Relaxed surfaces of GaHfSb (P4/nmm)

Miller indices refer to the conventional cell with roughly a = 3.9 Å, c = 8.1 Å. A slab's termination, or an adsorbate's site, needn't be the most stable one. Unless it was free, the lattice is the bulk crystal's, which may come from another functional.

A (001) slab (4 Ga, 4 Hf and 4 Sb atoms), relaxed in r2SCAN+rVV10:
12
Lattice="3.8595 0 0 0 3.8595 0 0 0 29.7084" pbc="T T F"
Sb 2.895 2.895 7.645
Hf 0.965 0.965 8.433
Ga 2.895 0.965 10.641
Ga 0.965 2.895 10.641
Hf 2.895 2.895 12.851
Sb 0.965 0.965 13.741
Sb 2.895 2.895 15.967
Hf 0.965 0.965 16.857
Ga 2.895 0.965 19.068
Ga 0.965 2.895 19.068
Hf 2.895 2.895 21.275
Sb 0.965 0.965 22.063
